Relaxed structures from a DFT study of F on O's site in amorphous In-Ga-Zn oxide (In:Ga:Zn = 2:1:3)

They can include metastable forms and reference structures, such as a clean host or a free molecule. Learned potentials proposed many of the starting structures, and made any amorphous part.

A periodic cell (FGa12In24O89Zn36, charge +1), relaxed in r2SCAN:
162
Lattice="12.7144 0 0 0 12.7144 0 0 0 12.7144" pbc="T T T"
Zn 3.021 9.792 0.021
O 1.755 3.276 0.111
Zn 10.174 11.191 0.076
O 12.161 11.272 0.341
O 9.084 0.079 0.552
Zn 8.037 9.122 0.597
Zn 5.497 11.01 0.629
O 11.836 1.514 0.663
Zn 12.074 9.302 0.718
O 5.893 0.145 0.908
Zn 9.899 1.859 0.971
In 3.456 4.244 1.043
Zn 4.712 7.526 1.066
O 1.895 0.541 1.249
O 2.292 6.035 1.156
Zn 10.098 7.285 1.155
O 6.661 7.823 1.228
F 1.434 9.23 1.171
Ga 0.126 0.017 1.252
O 9.93 9.497 1.307
Zn 0.241 2.982 1.35
O 11.746 4.556 1.436
In 7.135 5.762 1.394
Ga 0.406 5.97 1.51
O 11.998 7.541 1.618
O 4.012 10.199 1.639
O 7.19 10.563 1.669
O 5.049 5.599 1.769
In 7.574 12.695 2.112
O 9.009 5.97 2.17
Zn 2.486 1.484 2.889
O 6.93 1.83 2.933
O 9.748 2.328 2.888
O 3.622 3.365 2.926
In 6.269 9.146 3.01
In 2.647 9.264 2.983
O 12.231 12.462 2.969
O 0.988 2.765 3.114
In 10.45 4.45 3.086
O 4.45 7.998 3.084
O 0.541 5.704 3.404
In 9.441 10.123 3.39
Zn 10.655 0.738 3.538
O 9.068 12.183 3.548
Ga 4.86 6.211 3.553
Zn 12.06 7.844 3.636
O 8.149 8.535 3.554
Zn 5.17 2.366 3.76
O 3.983 0.867 3.888
In 2.113 4.492 3.938
O 1.166 8.394 4.04
Ga 8.1 2.644 4.051
O 6.534 6.057 4.219
O 10.74 6.387 4.193
O 2.251 10.959 4.195
In 8.596 6.648 4.33
O 8.703 4.385 4.412
O 6.003 10.714 4.352
O 10.998 9.315 4.492
In 4.151 11.698 4.497
O 3.636 5.673 4.75
Zn 0.033 2.511 4.792
In 0.39 11.938 4.777
O 11.275 3.655 4.933
O 1.229 1.102 5.321
O 6.185 3.048 5.288
O 11.185 0.266 5.413
In 12.16 5.578 5.55
O 8.668 1.876 5.651
O 1.119 4.226 5.813
O 8.612 10.475 5.755
Zn 6.368 4.884 5.902
In 9.107 12.511 5.929
In 1.42 8.913 6.033
Ga 6.694 10.734 6.133
Zn 3.857 6.867 6.251
O 8.769 7.439 6.277
O 3.483 8.741 6.29
O 0.196 10.616 6.329
In 9.559 3.824 6.373
In 10.061 9.036 6.356
O 0.182 7.253 6.531
O 4.593 11.285 6.471
Zn 6.712 1.746 6.6
O 7.091 12.478 6.753
Ga 1.829 1.592 6.969
Zn 11.501 1.068 7.125
O 5.522 6.274 7.125
O 7.884 4.85 7.188
O 3.035 2.934 7.323
O 11.013 5.112 7.331
O 6.322 9.3 7.29
Ga 2.038 4.449 7.396
O 2.786 6.081 7.732
In 7.235 7.359 7.723
Ga 4.491 9.496 7.691
Ga 4.025 12.355 7.849
O 9.937 0.001 7.924
O 2.271 0.078 7.917
O 10.439 2.64 7.902
O 0.276 1.869 8.005
Ga 12.532 10.338 8.108
O 5.054 1.117 8.171
O 10.801 9.631 8.209
O 1.164 9.091 8.299
O 7.636 2.048 8.471
In 0.641 6.931 8.546
Zn 11.927 3.64 8.661
Zn 10.027 5.963 8.713
Zn 6.657 0.29 8.815
Zn 7.253 3.987 8.803
O 0.839 4.745 8.816
Ga 9.342 1.549 8.854
O 4.27 10.916 8.947
Zn 4.057 2.576 9.046
In 4.437 6.085 9.096
O 8.864 7.482 9.099
O 4.07 8.302 9.129
Zn 1.063 0.633 9.4
O 5.362 4.072 9.374
O 12.448 11.633 9.382
O 11.509 6.982 9.636
Zn 10.449 11.818 9.571
Zn 2.396 9.087 9.836
O 6.219 7.013 9.865
O 8.712 4.721 9.996
O 2.438 2.402 10.145
O 7.525 12.103 10.14
In 10.261 8.738 10.21
O 1.62 7.371 10.404
O 10.057 1.027 10.49
O 12.034 3.453 10.712
In 1.431 4.167 10.843
Zn 5.246 8.488 10.762
Zn 7.561 10.381 10.8
Zn 4.192 11.391 10.778
In 8.008 6.575 10.916
O 9.752 10.709 10.939
O 3.441 5.223 10.974
O 2.313 10.541 11.152
Zn 0.366 11.079 11.238
O 0.67 0.482 11.273
Zn 5.221 4.296 11.321
Zn 12.581 7.352 11.3
O 4.213 0.456 11.425
Zn 11.748 1.617 11.353
O 8.148 8.678 11.448
Zn 8.366 0.507 11.477
O 7.071 1.958 11.509
Zn 8.067 3.588 11.533
O 12.017 9.152 11.46
O 5.631 10.239 11.54
Zn 2.549 6.678 11.971
In 2.447 1.376 12.054
In 10.973 4.763 12.054
O 6.864 5.135 12.15
O 9.878 6.578 12.07
O 0.233 5.699 12.177
O 3.89 8.074 12.207
Ga 5.554 1.38 12.339
O 4.62 2.958 12.614
O 9.536 3.43 12.706

A periodic cell (FGa12In24O89Zn36, charge +1), relaxed in HSE06:
162
Lattice="12.7144 0 0 0 12.7144 0 0 0 12.7144" pbc="T T T"
Zn 2.989 9.76 0.014
Zn 10.171 11.19 0.049
O 1.77 3.272 0.1
O 12.154 11.276 0.337
O 9.084 0.08 0.541
Zn 8.026 9.124 0.608
Zn 5.481 11.019 0.643
O 11.85 1.512 0.662
Zn 12.055 9.298 0.715
O 5.919 0.151 0.895
Zn 9.915 1.853 0.98
In 3.46 4.24 1.048
Zn 4.711 7.563 1.091
O 1.882 0.553 1.233
O 2.285 6.006 1.154
Zn 10.108 7.245 1.152
F 1.416 9.232 1.193
Ga 0.124 0.012 1.257
Zn 0.258 2.979 1.345
O 6.659 7.836 1.26
O 9.923 9.504 1.301
In 7.122 5.789 1.4
O 11.747 4.551 1.455
Ga 0.405 5.968 1.515
O 11.992 7.535 1.627
O 3.989 10.185 1.615
O 7.172 10.566 1.684
O 5.049 5.62 1.775
In 7.585 12.687 2.097
O 8.993 5.96 2.175
Zn 2.508 1.496 2.862
O 6.956 1.808 2.938
O 9.772 2.318 2.891
O 3.634 3.391 2.931
In 6.288 9.156 3.038
In 2.652 9.298 2.99
O 12.249 12.459 2.977
O 1.023 2.79 3.105
In 10.458 4.449 3.1
O 4.464 8.029 3.105
O 0.553 5.722 3.408
In 9.46 10.11 3.363
O 9.069 12.15 3.529
Zn 10.65 0.704 3.551
Ga 4.873 6.236 3.552
Zn 12.077 7.836 3.646
O 8.162 8.542 3.568
Zn 5.188 2.369 3.759
O 3.997 0.874 3.868
In 2.129 4.523 3.931
Ga 8.128 2.629 4.039
O 1.173 8.441 4.049
O 6.548 6.064 4.211
O 10.741 6.373 4.208
O 2.274 11.002 4.165
In 8.603 6.649 4.329
O 8.716 4.371 4.403
O 5.975 10.707 4.37
O 10.969 9.295 4.504
In 4.155 11.728 4.516
O 3.642 5.704 4.738
Zn 0.077 2.543 4.775
In 0.409 11.937 4.778
O 11.289 3.654 4.932
O 1.211 1.098 5.336
O 6.198 3.048 5.285
O 11.176 0.222 5.418
O 8.692 1.86 5.634
In 12.161 5.564 5.559
O 1.137 4.231 5.8
O 8.581 10.488 5.777
Zn 6.404 4.89 5.891
In 9.103 12.498 5.936
In 1.427 8.884 6.049
Ga 6.667 10.755 6.146
Zn 3.876 6.863 6.268
O 8.73 7.443 6.276
O 3.478 8.739 6.318
In 10.002 9.042 6.34
O 0.244 10.61 6.318
In 9.573 3.815 6.362
O 0.251 7.195 6.532
O 4.596 11.31 6.476
Zn 6.755 1.76 6.589
O 7.09 12.493 6.75
Ga 1.821 1.593 6.975
Zn 11.489 1.066 7.106
O 5.554 6.285 7.132
O 7.908 4.81 7.171
O 3.022 2.929 7.325
O 11.008 5.11 7.326
O 6.309 9.328 7.318
Ga 2.045 4.452 7.39
O 2.825 6.055 7.743
In 7.218 7.404 7.738
Ga 4.478 9.491 7.714
O 9.926 0.003 7.918
O 2.263 0.077 7.906
O 10.442 2.639 7.891
Ga 4.013 12.354 7.862
O 0.265 1.857 8
Ga 12.52 10.322 8.08
O 5.037 1.098 8.217
O 10.794 9.615 8.164
O 1.135 9.068 8.297
O 7.644 2.049 8.465
In 0.63 6.918 8.556
Zn 11.939 3.631 8.658
Zn 10.001 5.959 8.705
Zn 6.669 0.299 8.81
Ga 9.347 1.553 8.842
Zn 7.255 3.993 8.797
O 0.849 4.747 8.809
O 4.22 10.907 8.947
Zn 4.058 2.584 9.044
In 4.455 6.082 9.098
O 8.852 7.502 9.096
O 4.065 8.292 9.142
Zn 1.03 0.587 9.372
O 5.366 4.084 9.379
O 12.433 11.601 9.367
O 11.492 6.991 9.613
Zn 10.441 11.83 9.569
Zn 2.378 9.07 9.83
O 6.221 7.019 9.872
O 8.692 4.744 9.993
O 2.446 2.413 10.155
In 10.266 8.749 10.174
O 7.512 12.107 10.154
O 1.593 7.361 10.408
O 10.055 1.026 10.475
O 12.049 3.464 10.711
In 1.444 4.159 10.836
Zn 5.229 8.482 10.78
Zn 7.542 10.379 10.801
Zn 4.177 11.397 10.78
In 8.013 6.589 10.916
O 9.744 10.691 10.912
O 3.44 5.224 10.961
O 2.298 10.527 11.148
O 0.656 0.479 11.246
Zn 0.358 11.068 11.235
Zn 5.23 4.311 11.326
Zn 12.55 7.335 11.288
Zn 11.742 1.629 11.353
O 4.193 0.456 11.467
Zn 8.351 0.532 11.471
O 7.058 1.982 11.512
O 8.133 8.675 11.461
O 11.986 9.137 11.464
O 5.608 10.244 11.545
Zn 8.07 3.61 11.554
In 2.418 1.368 12.034
Zn 2.546 6.663 11.966
In 10.989 4.751 12.067
O 9.879 6.545 12.072
O 6.882 5.162 12.164
O 0.225 5.695 12.188
O 3.88 8.055 12.218
Ga 5.545 1.395 12.346
O 4.653 2.99 12.637
O 9.575 3.394 12.662

A periodic cell (FGa12In24O89Zn36, charge -1), relaxed in r2SCAN:
162
Lattice="12.7144 0 0 0 12.7144 0 0 0 12.7144" pbc="T T T"
O 1.743 3.241 0.091
O 9.54 3.45 0.063
Zn 2.648 9.584 0.129
Zn 10.171 11.146 0.086
F 1.166 8.224 0.151
O 12.183 11.198 0.367
O 9.111 0.065 0.576
Zn 7.942 9.114 0.576
Zn 12.059 9.203 0.628
O 11.851 1.483 0.659
Zn 5.402 10.992 0.786
O 5.9 0.131 0.925
Zn 9.916 1.842 0.973
In 3.468 4.19 1.043
Zn 10.04 7.293 1.11
O 2.274 5.916 1.162
Zn 4.583 7.534 1.174
O 6.575 7.874 1.245
O 1.903 0.517 1.266
Zn 0.246 2.974 1.347
O 9.886 9.438 1.252
Ga 0.137 12.693 1.258
O 11.766 4.561 1.421
In 7.071 5.835 1.413
Ga 0.403 5.996 1.498
O 11.92 7.504 1.628
O 5.022 5.568 1.819
O 7.332 10.577 1.751
In 7.572 12.708 2.134
O 8.965 6.004 2.155
O 4.48 10.56 2.444
In 2.427 9.573 2.67
Zn 2.494 1.441 2.931
O 9.73 2.329 2.886
O 3.627 3.295 2.921
O 6.906 1.826 2.968
In 10.414 4.473 3.036
O 12.241 12.481 2.98
O 0.998 2.75 3.104
O 4.4 7.972 3.111
In 6.141 9.249 3.09
In 9.262 10.131 3.288
O 0.572 5.7 3.403
Zn 10.653 0.74 3.535
Ga 4.865 6.241 3.593
Zn 11.993 7.945 3.59
O 9.066 12.212 3.587
O 8.014 8.544 3.668
Zn 5.143 2.306 3.828
In 2.146 4.474 3.906
O 1.093 8.514 3.884
O 3.935 0.835 4.021
Ga 8.091 2.653 4.057
O 10.724 6.415 4.15
O 6.539 6.053 4.276
O 8.693 4.4 4.392
In 8.594 6.681 4.361
O 10.873 9.372 4.366
O 2.216 10.917 4.389
In 4.249 11.586 4.383
O 6.24 10.834 4.479
Zn 0.021 2.533 4.773
O 3.679 5.594 4.792
In 0.375 11.956 4.808
O 11.274 3.688 4.872
O 1.193 1.124 5.33
O 6.172 3.044 5.324
O 11.184 0.32 5.423
In 12.233 5.624 5.423
O 8.669 1.911 5.663
O 1.134 4.216 5.784
Zn 6.357 4.882 5.926
In 1.489 9.035 5.854
O 8.651 10.529 5.895
In 9.11 12.553 5.941
Zn 3.855 6.857 6.244
Ga 6.744 10.772 6.244
In 9.579 3.861 6.341
O 3.501 8.716 6.329
In 10.137 9.142 6.296
O 0.013 10.551 6.279
O 0.279 7.303 6.415
O 8.919 7.429 6.365
O 4.589 11.247 6.474
Zn 6.699 1.756 6.64
O 7.115 12.519 6.858
Ga 1.831 1.579 6.966
Zn 11.501 1.11 7.138
O 5.531 6.292 7.147
O 7.9 4.872 7.187
O 11.075 5.153 7.203
O 3.034 2.922 7.317
Ga 2.031 4.43 7.379
O 6.348 9.314 7.365
O 2.808 6.051 7.723
In 7.234 7.382 7.725
Ga 4.497 9.517 7.712
Ga 4.029 12.339 7.838
O 2.265 0.059 7.907
O 9.943 0.068 7.942
O 10.436 2.706 7.907
O 0.284 1.88 8.013
Ga 12.534 10.314 8.099
O 5.033 1.122 8.181
Zn 10.162 6.394 8.236
O 1.233 9.157 8.232
O 10.775 9.666 8.219
In 0.738 6.978 8.426
O 7.626 2.063 8.499
Zn 11.911 3.704 8.657
Zn 7.253 4.006 8.816
O 0.835 4.753 8.79
Zn 6.64 0.316 8.86
Ga 9.345 1.615 8.878
Zn 4.042 2.583 9.049
O 4.297 10.939 8.991
In 4.431 6.11 9.122
O 8.854 7.472 9.102
O 4.108 8.322 9.168
Zn 1.065 0.634 9.398
O 5.338 4.08 9.371
O 12.445 11.637 9.355
O 11.563 7.102 9.45
Zn 10.448 11.821 9.549
Zn 2.404 9.079 9.823
O 6.224 7.008 9.902
O 2.419 2.391 10.141
O 8.606 4.597 10.101
In 10.203 8.768 10.207
O 7.425 12.099 10.213
O 1.66 7.324 10.294
O 10.044 1.046 10.503
O 12.022 3.43 10.694
In 1.419 4.179 10.837
In 8.033 6.496 10.885
Zn 5.25 8.465 10.86
Zn 7.506 10.38 10.853
O 9.697 10.764 10.937
Zn 4.15 11.302 10.867
O 3.433 5.224 10.989
Zn 12.604 7.369 11.165
O 2.288 10.486 11.18
Zn 0.347 11.052 11.211
O 0.663 0.449 11.274
Zn 5.216 4.306 11.325
O 4.188 0.408 11.445
Zn 11.753 1.602 11.351
O 8.129 8.661 11.425
O 11.928 9.172 11.363
Zn 8.377 0.465 11.497
O 7.075 1.911 11.559
Zn 8.021 3.554 11.642
O 5.611 10.229 11.706
In 10.966 4.752 12.027
O 9.897 6.58 12.012
Zn 2.51 6.687 11.981
In 2.439 1.357 12.055
O 0.209 5.693 12.093
O 6.824 5.139 12.197
O 3.881 8.076 12.25
Ga 5.539 1.332 12.337
O 4.608 2.923 12.581

A periodic cell (FGa12In24O89Zn36, charge -1), relaxed in HSE06:
162
Lattice="12.7144 0 0 0 12.7144 0 0 0 12.7144" pbc="T T T"
O 1.763 3.247 0.078
Zn 2.608 9.588 0.13
Zn 10.17 11.164 0.056
F 1.127 8.218 0.164
O 12.186 11.214 0.354
O 9.122 0.089 0.556
Zn 7.982 9.114 0.593
Zn 12.009 9.208 0.634
O 11.874 1.49 0.654
Zn 5.426 11.04 0.762
O 5.971 0.169 0.862
Zn 9.945 1.856 0.987
In 3.471 4.188 1.055
O 1.899 0.55 1.246
O 2.262 5.888 1.211
Zn 10.042 7.244 1.153
Zn 4.616 7.561 1.173
O 6.606 7.844 1.162
Zn 0.266 2.981 1.339
O 9.909 9.469 1.267
Ga 0.145 12.697 1.256
In 7.079 5.827 1.367
O 11.745 4.551 1.457
Ga 0.386 5.997 1.523
O 11.903 7.506 1.661
O 7.306 10.594 1.697
O 5.047 5.568 1.792
In 7.602 12.697 2.111
O 8.944 5.948 2.169
O 4.491 10.567 2.408
In 2.373 9.654 2.662
Zn 2.513 1.481 2.908
O 9.762 2.322 2.891
O 3.632 3.351 2.943
O 6.94 1.794 2.971
O 12.265 12.484 2.98
O 1.027 2.802 3.098
In 10.429 4.464 3.09
O 4.484 7.978 3.1
In 6.161 9.285 3.054
In 9.322 10.104 3.315
O 0.529 5.739 3.431
Zn 10.656 0.707 3.548
O 8.038 8.532 3.541
Ga 4.89 6.243 3.569
Zn 12.022 7.904 3.637
O 9.081 12.166 3.561
Zn 5.163 2.322 3.812
In 2.136 4.554 3.894
O 1.1 8.569 3.923
O 3.962 0.849 3.969
Ga 8.103 2.629 4.069
O 10.695 6.388 4.197
O 6.542 6.017 4.271
In 8.559 6.673 4.32
O 2.239 11.01 4.301
In 4.266 11.608 4.334
O 8.706 4.365 4.406
O 10.861 9.309 4.446
O 6.235 10.826 4.465
Zn 0.079 2.588 4.77
O 3.67 5.66 4.762
In 0.414 11.973 4.802
O 11.283 3.682 4.916
O 1.183 1.142 5.349
O 6.2 3.029 5.314
O 11.182 0.26 5.422
In 12.173 5.607 5.506
O 8.692 1.867 5.656
O 1.139 4.253 5.778
Zn 6.391 4.878 5.919
In 1.474 8.977 5.902
O 8.624 10.512 5.893
In 9.114 12.514 5.946
Ga 6.71 10.779 6.236
In 9.583 3.84 6.349
Zn 3.878 6.865 6.261
O 8.727 7.462 6.268
In 10.025 9.05 6.326
O 0.151 10.593 6.297
O 0.29 7.25 6.449
O 3.479 8.727 6.362
O 4.592 11.276 6.43
Zn 6.72 1.744 6.634
O 7.123 12.509 6.862
Ga 1.832 1.598 6.975
Zn 11.499 1.086 7.112
O 7.912 4.813 7.18
O 5.553 6.295 7.168
O 3.025 2.941 7.311
O 11.018 5.144 7.29
Ga 2.048 4.464 7.365
O 6.319 9.34 7.381
O 2.837 6.054 7.736
In 7.214 7.421 7.726
Ga 4.477 9.527 7.732
Ga 4.045 12.357 7.796
O 9.944 0.036 7.933
O 2.29 0.085 7.899
O 10.448 2.671 7.891
O 0.277 1.855 8.013
Ga 12.516 10.298 8.071
O 5.047 1.131 8.165
O 10.785 9.605 8.172
O 1.154 9.086 8.267
O 7.646 2.068 8.503
In 0.613 6.939 8.475
Zn 11.954 3.643 8.649
Zn 9.998 5.953 8.695
Ga 9.354 1.584 8.848
Zn 7.244 4.007 8.805
O 0.849 4.749 8.779
Zn 6.653 0.318 8.854
Zn 4.054 2.595 9.027
O 4.293 10.97 8.96
In 4.429 6.124 9.129
O 8.823 7.484 9.087
O 4.08 8.336 9.182
O 12.44 11.603 9.344
Zn 1.05 0.571 9.366
O 5.35 4.1 9.376
O 11.482 6.989 9.566
Zn 10.461 11.85 9.573
Zn 2.353 9.027 9.829
O 6.184 7.029 9.945
O 8.697 4.747 9.986
O 2.45 2.425 10.147
In 10.2 8.77 10.152
O 7.417 12.134 10.242
O 1.608 7.277 10.307
O 10.06 1.046 10.479
O 12.055 3.46 10.695
In 1.446 4.186 10.828
Zn 4.124 11.325 10.836
In 7.994 6.587 10.917
Zn 5.195 8.484 10.88
Zn 7.489 10.404 10.858
O 9.7 10.755 10.909
O 3.435 5.246 10.998
O 0.665 0.46 11.241
Zn 12.579 7.362 11.217
O 2.275 10.47 11.161
Zn 0.341 11.042 11.211
Zn 5.218 4.321 11.325
Zn 11.758 1.634 11.351
O 8.155 8.694 11.426
O 11.887 9.161 11.363
O 4.183 0.428 11.46
Zn 8.369 0.532 11.495
O 7.072 1.991 11.498
Zn 8.088 3.611 11.554
O 5.582 10.249 11.678
In 2.426 1.365 12.029
Zn 2.49 6.68 12.014
In 11.001 4.763 12.057
O 6.88 5.13 12.15
O 9.841 6.525 12.073
O 0.213 5.689 12.156
Ga 5.555 1.374 12.303
O 3.841 8.083 12.278
O 4.64 2.959 12.601
O 9.608 3.378 12.639
